Relaxed structures from a DFT study of these cases:
- HfCl4 adsorbed on a full inhibitor layer of 2,2,6,6-tetramethyl-3,5-heptanedione (enol) (bound by Hthd + OH* → C11H19O2* + H2O; 1.7 per nm²) on amorphous HfO2 with 6.7 OH per nm²
- the reaction [C11H19O2]* + HfCl4 → Cl* + [C11H19O2]HfCl3* at a full inhibitor layer of 2,2,6,6-tetramethyl-3,5-heptanedione (enol) (bound by Hthd + OH* → C11H19O2* + H2O; 1.7 per nm²) on amorphous HfO2 with 6.7 OH per nm²
- the reaction O-H* + HfCl4 → O-HfCl3* + HCl at a full inhibitor layer of 2,2,6,6-tetramethyl-3,5-heptanedione (enol) (bound by Hthd + OH* → C11H19O2* + H2O; 1.7 per nm²) on amorphous HfO2 with 6.7 OH per nm²
- the reaction HfCl4 → HfCl3* + Cl* at a full inhibitor layer of 2,2,6,6-tetramethyl-3,5-heptanedione (enol) (bound by Hthd + OH* → C11H19O2* + H2O; 1.7 per nm²) on amorphous HfO2 with 6.7 OH per nm²
- HfCl4 adsorbed on a full inhibitor layer of 2,2,6,6-tetramethyl-3,5-heptanedione (enol) (bound by Hthd + OH* → C11H19O2* + H2O; 1.7 per nm²), less one molecule per cell, on amorphous HfO2 with 6.7 OH per nm²
- the reaction HfCl4 → HfCl3* + Cl* at a full inhibitor layer of 2,2,6,6-tetramethyl-3,5-heptanedione (enol) (bound by Hthd + OH* → C11H19O2* + H2O; 1.7 per nm²), less one molecule per cell, on amorphous HfO2 with 6.7 OH per nm²
- the reaction O-H* + HfCl4 → O-HfCl3* + HCl at a full inhibitor layer of 2,2,6,6-tetramethyl-3,5-heptanedione (enol) (bound by Hthd + OH* → C11H19O2* + H2O; 1.7 per nm²), less one molecule per cell, on amorphous HfO2 with 6.7 OH per nm²

They can include metastable forms and reference structures, such as a clean host or a free molecule. Learned potentials proposed many of the starting structures, and made any amorphous part.

A slab (C11Cl4H32Hf29O64), relaxed in r2SCAN+rVV10 with the first 49 atoms held:
140
Lattice="11.0452 0 0 -0.3012 10.8186 0 0 0 30" pbc="T T F"
H 3.936 6.808 6
O 4.147 7.473 6.655
H 0.503 1.544 7.021
H 2.618 3.776 7.005
O 1.034 0.885 7.479
O 1.971 3.436 7.627
H 6.892 8.544 7.691
O 1.544 9.102 7.87
O 9.528 8.735 8.066
Hf 3.057 7.979 8.209
H 4.377 10.627 8.22
O 2.018 6.307 8.3
O 4.565 9.685 8.312
O 6.901 8.257 8.61
Hf -0.088 9.996 8.559
O 10.165 4.413 8.75
Hf 2.333 1.742 8.914
O 4.261 1.958 8.916
Hf 1.026 4.792 8.981
H 6.879 6.044 8.958
O 9.872 0.572 9.287
O 6.962 5.309 9.578
O 7.571 2.533 9.751
Hf 8.725 8.243 9.782
O 1.72 0.124 9.932
Hf 5.617 9.168 10.042
O 1.548 3.061 10.13
Hf 8.717 4.309 10.109
O 3.958 7.954 10.117
Hf 5.618 2.347 10.356
O 9.403 6.454 10.389
O 10.53 9.066 10.431
O 5.564 0.263 10.567
Hf 8.797 1.012 10.78
O 7.66 9.826 10.836
O 0.983 5.385 10.872
O 5.046 4.194 10.951
O 6.887 7.56 10.973
O 9.74 2.813 11.216
Hf 6.206 5.764 11.69
O 1.466 8.172 11.661
Hf 0.733 10.249 11.7
Hf -0.152 6.857 11.828
Hf 0.517 3.438 11.92
O 7.726 4.499 11.956
O 4.279 2.079 12.061
O 6.846 1.814 12.203
Hf 3.387 7.977 12.179
O 5.192 9.052 12.168
O 9.986 0.173 12.227
O 1.051 1.506 12.432
O 4.173 6.127 12.366
O 2.76 10.13 12.535
Hf 5.215 0.324 12.646
O 10.283 5.052 12.601
Hf 3.989 3.917 12.826
O 9.423 8.117 12.8
Hf 7.397 8.734 12.755
O 2.014 4.117 13.202
O 6.765 6.931 13.48
O 6.691 10.467 13.536
Hf 7.41 3.162 13.635
O 5.744 4.325 13.638
O 0.435 9.959 13.764
Hf 10.702 1.105 13.923
O 0.375 6.913 13.937
O -0.065 3.157 14.192
O 3.062 8.064 14.245
O 8.796 1.715 14.265
O 4.386 0.124 14.46
O 3.663 2.651 14.604
Hf 10.211 5.151 14.583
Hf 2.31 9.937 14.685
O 8.27 4.69 14.815
Hf 10.164 8.56 14.779
O 8.024 8.845 14.839
O 6.432 1.895 15.007
H 5.711 4.985 15.064
Hf 1.827 3.365 15.204
Hf 7.792 0.197 15.274
O 3.227 5.074 15.386
Hf 1.969 6.788 15.419
Hf 7.404 6.757 15.375
O 1.132 1.158 15.539
O 9.663 10.617 15.462
O 9.445 6.822 15.611
O 0.797 5.123 15.782
O 1.057 8.597 15.846
O 5.849 5.466 15.943
Hf 4.666 1.494 15.961
O 5.853 10.755 16.529
O 3.063 10.684 16.576
O 6.562 7.892 16.789
H 5.678 9.833 16.782
O 3.027 2.922 16.989
Hf 10.941 0.611 17.126
Hf 4.232 4.85 17.126
O 3.196 6.837 17.123
O 5.442 3.088 17.245
H 6.395 3.216 17.167
H 6.037 7.377 17.414
H 2.523 10.71 17.382
Cl -0.032 3.057 17.48
Cl 8.555 1.209 17.657
H 2.572 2.699 17.815
H 3.158 7.454 17.859
Cl 9.995 9.201 17.972
H 0.69 5.574 18.526
O 5.509 5.847 18.562
H 7.888 6.81 18.739
Cl 1.559 0.542 18.935
O 3.098 4.749 18.893
H 6.421 8.811 19.067
H 0.925 7.213 19.176
C 0.664 6.182 19.431
C 5.299 6.369 19.711
H 10.686 6.188 19.807
C 7.803 6.577 19.8
H 7.931 5.501 19.937
C 2.979 5.562 19.882
H 1.179 3.531 20.012
C 6.339 8.578 20.13
C 4.036 6.357 20.322
H 8.618 7.092 20.311
C 6.477 7.063 20.386
C 1.602 5.612 20.515
H 5.392 8.962 20.514
H 7.154 9.098 20.639
C 1.169 4.185 20.881
H 3.904 6.927 21.226
H 0.151 4.209 21.276
H 1.781 7.544 21.515
H 1.823 3.76 21.645
C 1.536 6.506 21.751
C 6.472 6.802 21.899
H 6.485 5.732 22.118
H 0.517 6.492 22.142
H 7.365 7.251 22.337
H 5.607 7.242 22.396
H 2.2 6.155 22.544

A slab (C11Cl4H32Hf29O64), relaxed in r2SCAN+rVV10 with the first 49 atoms held:
140
Lattice="11.0452 0 0 -0.3012 10.8186 0 0 0 30" pbc="T T F"
H 3.936 6.808 6
O 4.147 7.473 6.655
H 0.503 1.544 7.021
H 2.618 3.776 7.005
O 1.034 0.885 7.479
O 1.971 3.436 7.627
H 6.892 8.544 7.691
O 1.544 9.102 7.87
O 9.528 8.735 8.066
Hf 3.057 7.979 8.209
H 4.377 10.627 8.22
O 2.018 6.307 8.3
O 4.565 9.685 8.312
O 6.901 8.257 8.61
Hf -0.088 9.996 8.559
O 10.165 4.413 8.75
Hf 2.333 1.742 8.914
O 4.261 1.958 8.916
Hf 1.026 4.792 8.981
H 6.879 6.044 8.958
O 9.872 0.572 9.287
O 6.962 5.309 9.578
O 7.571 2.533 9.751
Hf 8.725 8.243 9.782
O 1.72 0.124 9.932
Hf 5.617 9.168 10.042
O 1.548 3.061 10.13
Hf 8.717 4.309 10.109
O 3.958 7.954 10.117
Hf 5.618 2.347 10.356
O 9.403 6.454 10.389
O 10.53 9.066 10.431
O 5.564 0.263 10.567
Hf 8.797 1.012 10.78
O 7.66 9.826 10.836
O 0.983 5.385 10.872
O 5.046 4.194 10.951
O 6.887 7.56 10.973
O 9.74 2.813 11.216
Hf 6.206 5.764 11.69
O 1.466 8.172 11.661
Hf 0.733 10.249 11.7
Hf -0.152 6.857 11.828
Hf 0.517 3.438 11.92
O 7.726 4.499 11.956
O 4.279 2.079 12.061
O 6.846 1.814 12.203
Hf 3.387 7.977 12.179
O 5.192 9.052 12.168
O 9.953 0.196 12.264
O 0.987 1.506 12.355
O 4.177 6.142 12.363
O 10.318 5.04 12.622
O 2.78 10.204 12.558
Hf 5.157 0.317 12.652
Hf 4.014 3.935 12.792
O 9.391 8.112 12.802
Hf 7.382 8.71 12.753
O 2.058 4.105 13.226
O 6.79 6.871 13.455
O 6.687 10.468 13.516
Hf 7.447 3.155 13.593
O 5.781 4.368 13.58
O 0.407 9.913 13.722
O 0.389 6.878 13.939
Hf 10.751 1.075 14.002
O 2.957 8.122 14.223
O 8.825 1.781 14.3
O -0.025 3.146 14.279
O 4.434 0.15 14.553
O 3.862 2.844 14.63
Hf 10.306 5.13 14.613
O 8.334 4.747 14.694
Hf 2.229 10.118 14.728
Hf 10.107 8.63 14.764
H 5.781 4.8 14.948
O 7.887 8.727 14.896
O 1.565 1.2 15.036
O 6.441 1.952 14.999
Hf 7.805 0.233 15.18
Hf 1.947 3.287 15.183
Hf 7.479 6.629 15.301
Hf 1.874 6.906 15.417
O 9.536 10.548 15.375
O 3.367 5.441 15.547
O 9.486 6.838 15.634
O 0.883 5.033 15.855
O 6.034 5.196 15.879
O 0.904 8.665 15.868
Hf 4.657 1.561 16.004
O 5.995 7.515 16.612
O 6.385 0.003 16.708
H 6.247 3.434 16.692
H 5.916 8.479 16.671
O 3.065 10.646 16.691
O 2.912 2.537 16.954
Hf 4.535 5.986 16.993
O 3.151 7.532 17.081
H 3.209 8.487 17.239
H 2.692 0.121 17.317
O 5.675 3.002 17.356
H 6.653 0.187 17.625
H 3.057 3.132 17.704
Cl 8.428 4.473 17.911
O 3.133 4.966 18.288
H 0.799 3.947 18.35
H 0.545 6.393 18.609
H 7.475 7.464 18.794
O 5.675 5.53 18.876
H 5.358 8.888 18.873
Hf 6.604 3.454 19.202
Cl 7.706 1.31 19.255
C 0.933 3.821 19.425
C 2.883 5.391 19.46
H 1.565 2.95 19.608
C 0.636 6.288 19.692
C 5.14 6.342 19.793
H -0.049 3.638 19.862
C 7.441 7.398 19.883
C 5.368 8.785 19.962
Cl 4.509 2.671 20.112
C 1.532 5.079 20.056
H 10.683 6.107 20.096
C 3.806 6.249 20.116
H 1.018 7.222 20.108
H 7.949 6.484 20.183
H 7.985 8.25 20.294
H 4.345 8.885 20.324
C 6.004 7.445 20.397
H 5.96 9.608 20.367
H 3.444 6.85 20.936
Cl 7.426 4.132 21.336
C 1.606 4.921 21.578
H 2.293 4.119 21.852
C 5.991 7.377 21.933
H 0.613 4.67 21.953
H 1.925 5.835 22.079
H 6.407 6.436 22.287
H 4.984 7.49 22.336
H 6.597 8.197 22.323

A slab (C11H32Hf28O64), relaxed in r2SCAN+rVV10 with the first 49 atoms held:
135
Lattice="11.0452 0 0 -0.3012 10.8186 0 0 0 30" pbc="T T F"
H 3.936 6.808 6
O 4.147 7.473 6.655
H 0.503 1.544 7.021
H 2.618 3.776 7.005
O 1.034 0.885 7.479
O 1.971 3.436 7.627
H 6.892 8.544 7.691
O 1.544 9.102 7.87
O 9.528 8.735 8.066
Hf 3.057 7.979 8.209
H 4.377 10.627 8.22
O 2.018 6.307 8.3
O 4.565 9.685 8.312
O 6.901 8.257 8.61
Hf -0.088 9.996 8.559
O 10.165 4.413 8.75
Hf 2.333 1.742 8.914
O 4.261 1.958 8.916
Hf 1.026 4.792 8.981
H 6.879 6.044 8.958
O 9.872 0.572 9.287
O 6.962 5.309 9.578
O 7.571 2.533 9.751
Hf 8.725 8.243 9.782
O 1.72 0.124 9.932
Hf 5.617 9.168 10.042
O 1.548 3.061 10.13
Hf 8.717 4.309 10.109
O 3.958 7.954 10.117
Hf 5.618 2.347 10.356
O 9.403 6.454 10.389
O 10.53 9.066 10.431
O 5.564 0.263 10.567
Hf 8.797 1.012 10.78
O 7.66 9.826 10.836
O 0.983 5.385 10.872
O 5.046 4.194 10.951
O 6.887 7.56 10.973
O 9.74 2.813 11.216
Hf 6.206 5.764 11.69
O 1.466 8.172 11.661
Hf 0.733 10.249 11.7
Hf -0.152 6.857 11.828
Hf 0.517 3.438 11.92
O 7.726 4.499 11.956
O 4.279 2.079 12.061
O 6.846 1.814 12.203
Hf 3.387 7.977 12.179
O 5.192 9.052 12.168
O 9.967 0.179 12.263
O 1.003 1.496 12.361
O 4.176 6.135 12.357
Hf 5.157 0.308 12.646
O 10.29 5.047 12.615
O 2.782 10.188 12.572
Hf 7.385 8.707 12.742
Hf 4.044 3.94 12.806
O 9.416 8.102 12.797
O 2.065 4.079 13.15
O 6.758 6.906 13.467
O 6.693 10.473 13.49
Hf 7.448 3.167 13.607
O 5.795 4.364 13.617
O 0.438 9.905 13.736
O 0.401 6.864 13.938
Hf 10.759 1.062 13.997
O -0.05 3.15 14.198
O 3 8.094 14.243
O 8.835 1.759 14.301
O 4.463 0.083 14.555
O 3.849 2.751 14.622
Hf 10.249 5.148 14.605
O 8.295 4.712 14.849
Hf 10.14 8.618 14.753
O 7.944 8.779 14.829
Hf 2.252 10.092 14.754
O 6.483 1.928 15.026
O 1.538 1.207 15.084
Hf 1.891 3.311 15.059
H 5.711 5.009 15.054
Hf 7.848 0.181 15.157
O 3.212 5.153 15.309
Hf 7.454 6.733 15.37
Hf 1.922 6.837 15.383
O 9.589 10.539 15.4
O 9.492 6.851 15.63
O 0.786 4.984 15.859
O 5.833 5.48 15.944
O 0.991 8.62 15.884
Hf 4.733 1.543 15.952
O 6.442 0.084 16.704
O 3.075 10.785 16.709
O 2.949 2.979 16.941
Hf 4.157 4.907 17.043
O 6.813 7.734 16.991
H 5.97 10.007 17.031
O 3.141 6.853 17.122
H 6.328 3.343 17.181
H 2.676 0.161 17.338
O 5.39 3.152 17.293
H 6.26 7.198 17.573
H 2.519 2.914 17.801
H 3.161 7.503 17.828
H 0.473 5.51 18.29
O 5.308 5.887 18.647
O 2.905 4.693 18.792
H 0.654 7.107 19.031
H 7.675 6.721 19.115
H 6.188 8.738 19.102
C 0.384 6.066 19.225
H 10.385 6.044 19.545
H 0.898 3.421 19.638
C 2.693 5.473 19.781
C 4.986 6.372 19.781
C 7.459 6.569 20.171
C 5.983 8.599 20.164
C 1.271 5.451 20.327
C 3.686 6.299 20.308
H 7.537 5.502 20.394
H 4.997 9.008 20.397
C 0.846 3.996 20.562
C 6.079 7.111 20.555
H 6.729 9.166 20.726
H 8.219 7.097 20.751
H 10.86 3.971 20.918
H 3.476 6.839 21.214
H 1.479 3.513 21.31
H 1.338 7.302 21.478
C 1.104 6.245 21.62
H 0.065 6.181 21.948
C 5.894 6.974 22.071
H 1.735 5.854 22.421
H 5.837 5.926 22.373
H 5.002 7.485 22.433
H 6.752 7.426 22.573

A slab (C11H32Hf28O64), relaxed in r2SCAN+rVV10 with the first 49 atoms held:
135
Lattice="11.0452 0 0 -0.3012 10.8186 0 0 0 30" pbc="T T F"
H 3.936 6.808 6
O 4.147 7.473 6.655
H 0.503 1.544 7.021
H 2.618 3.776 7.005
O 1.034 0.885 7.479
O 1.971 3.436 7.627
H 6.892 8.544 7.691
O 1.544 9.102 7.87
O 9.528 8.735 8.066
Hf 3.057 7.979 8.209
H 4.377 10.627 8.22
O 2.018 6.307 8.3
O 4.565 9.685 8.312
O 6.901 8.257 8.61
Hf -0.088 9.996 8.559
O 10.165 4.413 8.75
Hf 2.333 1.742 8.914
O 4.261 1.958 8.916
Hf 1.026 4.792 8.981
H 6.879 6.044 8.958
O 9.872 0.572 9.287
O 6.962 5.309 9.578
O 7.571 2.533 9.751
Hf 8.725 8.243 9.782
O 1.72 0.124 9.932
Hf 5.617 9.168 10.042
O 1.548 3.061 10.13
Hf 8.717 4.309 10.109
O 3.958 7.954 10.117
Hf 5.618 2.347 10.356
O 9.403 6.454 10.389
O 10.53 9.066 10.431
O 5.564 0.263 10.567
Hf 8.797 1.012 10.78
O 7.66 9.826 10.836
O 0.983 5.385 10.872
O 5.046 4.194 10.951
O 6.887 7.56 10.973
O 9.74 2.813 11.216
Hf 6.206 5.764 11.69
O 1.466 8.172 11.661
Hf 0.733 10.249 11.7
Hf -0.152 6.857 11.828
Hf 0.517 3.438 11.92
O 7.726 4.499 11.956
O 4.279 2.079 12.061
O 6.846 1.814 12.203
Hf 3.387 7.977 12.179
O 5.192 9.052 12.168
O 9.967 0.178 12.263
O 1.002 1.496 12.36
O 4.178 6.135 12.358
Hf 5.154 0.307 12.646
O 10.291 5.047 12.616
O 2.783 10.187 12.571
Hf 7.385 8.71 12.74
Hf 4.044 3.941 12.807
O 9.417 8.102 12.796
O 2.065 4.078 13.149
O 6.759 6.907 13.466
O 6.691 10.473 13.488
Hf 7.449 3.166 13.607
O 5.796 4.364 13.617
O 0.439 9.905 13.735
O 0.399 6.864 13.941
Hf 10.76 1.063 13.997
O -0.051 3.15 14.199
O 3.001 8.092 14.244
O 8.836 1.761 14.3
O 4.462 0.08 14.555
O 3.85 2.751 14.624
Hf 10.247 5.148 14.607
O 8.294 4.711 14.849
Hf 10.14 8.619 14.751
O 7.947 8.782 14.824
Hf 2.251 10.09 14.757
O 6.483 1.926 15.023
H 5.715 5.006 15.05
O 1.537 1.208 15.084
Hf 1.89 3.311 15.059
Hf 7.849 0.18 15.156
O 3.215 5.156 15.305
Hf 7.449 6.737 15.368
Hf 1.921 6.834 15.386
O 9.591 10.54 15.399
O 9.488 6.853 15.631
O 0.786 4.985 15.859
O 5.835 5.477 15.941
O 0.993 8.622 15.884
Hf 4.735 1.54 15.95
O 6.444 0.078 16.7
O 3.072 10.786 16.707
O 2.946 2.985 16.939
Hf 4.162 4.905 17.04
O 6.782 7.76 16.965
H 5.979 9.995 17.018
O 3.115 6.83 17.144
H 6.329 3.338 17.179
H 2.676 0.16 17.34
O 5.391 3.146 17.292
H 6.235 7.227 17.556
H 2.525 2.927 17.804
H 3.123 7.469 17.86
H 0.504 5.379 18.458
O 5.334 5.89 18.626
O 2.959 4.657 18.82
H 7.715 6.747 19.035
H 6.181 8.735 19.149
H 0.605 6.955 19.256
C 0.414 5.891 19.418
H 1.057 3.268 19.751
C 2.776 5.392 19.848
H 10.433 5.783 19.775
C 5.051 6.331 19.788
C 7.534 6.539 20.089
C 6.042 8.554 20.216
H 7.624 5.463 20.253
C 3.772 6.221 20.361
C 1.385 5.301 20.46
C 6.166 7.053 20.546
H 5.07 8.947 20.524
C 1.043 3.822 20.689
H 8.312 7.041 20.669
H 6.818 9.104 20.753
H 0.04 3.741 21.115
H 3.591 6.724 21.295
H 1.748 3.355 21.38
H 1.436 7.131 21.644
C 1.249 6.064 21.775
C 6.043 6.857 22.062
H 0.231 5.952 22.152
H 6.013 5.798 22.325
H 1.932 5.682 22.538
H 5.158 7.34 22.477
H 6.913 7.304 22.548

A slab (C11Cl3H31Hf29O64), relaxed in r2SCAN+rVV10 with the first 49 atoms held:
138
Lattice="11.0452 0 0 -0.3012 10.8186 0 0 0 30" pbc="T T F"
H 3.936 6.808 6
O 4.147 7.473 6.655
H 0.503 1.544 7.021
H 2.618 3.776 7.005
O 1.034 0.885 7.479
O 1.971 3.436 7.627
H 6.892 8.544 7.691
O 1.544 9.102 7.87
O 9.528 8.735 8.066
Hf 3.057 7.979 8.209
H 4.377 10.627 8.22
O 2.018 6.307 8.3
O 4.565 9.685 8.312
O 6.901 8.257 8.61
Hf -0.088 9.996 8.559
O 10.165 4.413 8.75
Hf 2.333 1.742 8.914
O 4.261 1.958 8.916
Hf 1.026 4.792 8.981
H 6.879 6.044 8.958
O 9.872 0.572 9.287
O 6.962 5.309 9.578
O 7.571 2.533 9.751
Hf 8.725 8.243 9.782
O 1.72 0.124 9.932
Hf 5.617 9.168 10.042
O 1.548 3.061 10.13
Hf 8.717 4.309 10.109
O 3.958 7.954 10.117
Hf 5.618 2.347 10.356
O 9.403 6.454 10.389
O 10.53 9.066 10.431
O 5.564 0.263 10.567
Hf 8.797 1.012 10.78
O 7.66 9.826 10.836
O 0.983 5.385 10.872
O 5.046 4.194 10.951
O 6.887 7.56 10.973
O 9.74 2.813 11.216
Hf 6.206 5.764 11.69
O 1.466 8.172 11.661
Hf 0.733 10.249 11.7
Hf -0.152 6.857 11.828
Hf 0.517 3.438 11.92
O 7.726 4.499 11.956
O 4.279 2.079 12.061
O 6.846 1.814 12.203
Hf 3.387 7.977 12.179
O 5.192 9.052 12.168
O 9.962 0.184 12.249
O 1.022 1.498 12.396
O 4.17 6.133 12.359
O 2.803 10.169 12.513
Hf 5.234 0.339 12.635
O 10.309 5.074 12.638
Hf 7.384 8.712 12.742
Hf 4.007 3.923 12.821
O 9.404 8.098 12.787
O 2.033 4.098 13.196
O 6.75 6.915 13.478
O 6.728 10.48 13.499
O 5.752 4.349 13.632
Hf 7.406 3.165 13.651
O 0.43 9.885 13.697
Hf 10.707 1.076 13.972
O 0.383 6.938 14.015
O -0.062 3.15 14.19
O 8.798 1.748 14.298
O 2.983 8.055 14.251
O 4.505 0.08 14.498
O 3.736 2.696 14.632
Hf 10.213 5.166 14.624
Hf 2.354 10.029 14.601
Hf 10.108 8.621 14.745
O 8.267 4.706 14.842
O 7.964 8.811 14.822
O 6.431 1.904 15.02
Hf 1.824 3.336 15.149
H 5.685 5.003 15.087
Hf 7.825 0.192 15.202
O 1.409 1.07 15.193
O 3.171 5.162 15.369
Hf 7.401 6.757 15.384
O 9.635 10.562 15.415
Hf 1.93 6.814 15.467
O 9.443 6.86 15.634
O 0.765 5.052 15.855
O 1.022 8.874 15.944
Hf 4.635 1.475 15.993
O 5.814 5.484 15.963
O 2.843 10.789 16.556
O 6.349 0.054 16.678
O 6.623 7.864 16.858
O 2.959 2.956 16.966
H 5.925 9.965 17.007
Hf 1.167 0.065 17.115
H 6.324 3.269 17.138
Hf 4.167 4.872 17.119
O 5.379 3.113 17.249
O 3.109 6.881 17.171
Cl 10.928 2.23 17.326
H 6.095 7.355 17.486
H 2.543 2.76 17.822
H 3.102 7.484 17.921
Cl 10.284 9.489 18.284
H 0.482 5.125 18.457
O 5.345 5.889 18.612
O 2.96 4.712 18.831
H 7.689 6.943 18.924
H 0.506 6.832 18.968
H 6.063 8.863 19.101
Cl 2.152 0.66 19.241
C 0.377 5.799 19.306
H 10.405 5.708 19.693
C 5.051 6.408 19.749
C 2.762 5.503 19.824
C 7.538 6.715 19.978
H 1.18 3.295 20.061
H 7.681 5.643 20.129
C 5.965 8.663 20.169
C 3.764 6.345 20.303
C 1.372 5.44 20.428
C 6.161 7.163 20.474
H 8.307 7.249 20.539
H 4.991 9.019 20.51
H 6.742 9.233 20.681
C 1.115 3.998 20.89
H 3.573 6.908 21.2
H 0.11 3.932 21.312
H 1.341 7.443 21.298
C 1.186 6.404 21.598
H 1.829 3.695 21.659
H 0.163 6.317 21.967
C 6.081 6.942 21.99
H 6.124 5.879 22.239
H 1.857 6.171 22.428
H 5.175 7.361 22.428
H 6.931 7.437 22.463

A slab (C11Cl4H32Hf29O64), relaxed in r2SCAN+rVV10 with the first 49 atoms held:
140
Lattice="11.0452 0 0 -0.3012 10.8186 0 0 0 30" pbc="T T F"
H 3.936 6.808 6
O 4.147 7.473 6.655
H 0.503 1.544 7.021
H 2.618 3.776 7.005
O 1.034 0.885 7.479
O 1.971 3.436 7.627
H 6.892 8.544 7.691
O 1.544 9.102 7.87
O 9.528 8.735 8.066
Hf 3.057 7.979 8.209
H 4.377 10.627 8.22
O 2.018 6.307 8.3
O 4.565 9.685 8.312
O 6.901 8.257 8.61
Hf -0.088 9.996 8.559
O 10.165 4.413 8.75
Hf 2.333 1.742 8.914
O 4.261 1.958 8.916
Hf 1.026 4.792 8.981
H 6.879 6.044 8.958
O 9.872 0.572 9.287
O 6.962 5.309 9.578
O 7.571 2.533 9.751
Hf 8.725 8.243 9.782
O 1.72 0.124 9.932
Hf 5.617 9.168 10.042
O 1.548 3.061 10.13
Hf 8.717 4.309 10.109
O 3.958 7.954 10.117
Hf 5.618 2.347 10.356
O 9.403 6.454 10.389
O 10.53 9.066 10.431
O 5.564 0.263 10.567
Hf 8.797 1.012 10.78
O 7.66 9.826 10.836
O 0.983 5.385 10.872
O 5.046 4.194 10.951
O 6.887 7.56 10.973
O 9.74 2.813 11.216
Hf 6.206 5.764 11.69
O 1.466 8.172 11.661
Hf 0.733 10.249 11.7
Hf -0.152 6.857 11.828
Hf 0.517 3.438 11.92
O 7.726 4.499 11.956
O 4.279 2.079 12.061
O 6.846 1.814 12.203
Hf 3.387 7.977 12.179
O 5.192 9.052 12.168
O 9.995 0.178 12.228
O 1.049 1.508 12.435
O 4.169 6.141 12.362
O 2.77 10.143 12.515
O 10.316 5.056 12.643
Hf 5.279 0.35 12.665
Hf 4.013 3.929 12.803
O 9.398 8.092 12.778
Hf 7.369 8.767 12.772
O 2.028 4.116 13.185
O 6.754 6.952 13.491
Hf 7.422 3.162 13.644
O 5.764 4.36 13.604
O 6.685 10.48 13.61
O 0.418 9.882 13.692
Hf 10.718 1.064 13.973
O 0.372 6.912 14.014
O 8.794 1.676 14.214
O -0.064 3.126 14.237
O 2.965 8.073 14.267
O 4.365 0.165 14.474
O 3.748 2.732 14.59
Hf 10.204 5.14 14.631
Hf 2.31 10.023 14.558
Hf 10.091 8.569 14.721
O 8.262 4.697 14.813
O 8.027 8.864 14.845
O 6.383 1.923 14.959
Hf 1.859 3.331 15.113
H 5.693 4.986 15.081
O 1.367 1.053 15.316
Hf 7.866 0.272 15.395
O 3.199 5.164 15.353
Hf 7.375 6.764 15.38
Hf 1.944 6.75 15.456
O 9.799 10.57 15.523
O 9.422 6.832 15.625
O 0.77 5.005 15.864
O 0.955 8.811 15.921
Hf 4.685 1.548 15.957
O 5.818 5.473 15.953
O 5.811 10.763 16.539
O 6.461 7.939 16.719
H 5.702 9.807 16.705
O 2.797 10.78 16.673
O 2.965 2.993 16.929
Hf 4.186 4.877 17.146
Hf 0.464 10.532 17.067
O 3.025 6.854 17.196
Cl 8.412 1.823 17.284
O 5.381 3.11 17.283
H 6.353 3.143 17.327
H 5.941 7.447 17.368
H 3.13 10.178 17.362
H 2.456 2.717 17.716
H 2.845 7.455 17.94
Cl 9.659 9.325 18.085
Cl 0.643 1.724 18.402
O 5.386 5.941 18.55
H 0.567 4.763 18.754
H 7.741 6.916 18.756
O 3.06 4.703 18.9
Cl 1.779 9.343 18.908
H 6.21 8.896 18.966
H 0.446 6.506 19.091
C 0.45 5.508 19.539
C 5.152 6.449 19.709
C 7.642 6.726 19.824
C 2.896 5.496 19.901
H 10.526 5.352 20.016
H 7.778 5.658 20.004
C 6.106 8.707 20.036
C 3.903 6.357 20.33
H 8.446 7.27 20.322
C 6.295 7.211 20.367
H 5.132 9.069 20.371
H 1.644 3.205 20.523
H 6.885 9.281 20.542
C 1.556 5.386 20.604
H 3.739 6.927 21.228
H 1.422 7.466 21.24
C 1.5 3.994 21.258
H 0.52 3.855 21.721
C 1.35 6.464 21.666
C 6.275 7.029 21.89
H 2.263 3.898 22.034
H 0.35 6.353 22.089
H 6.303 5.973 22.166
H 7.156 7.515 22.312
H 5.399 7.484 22.353
H 2.063 6.371 22.488
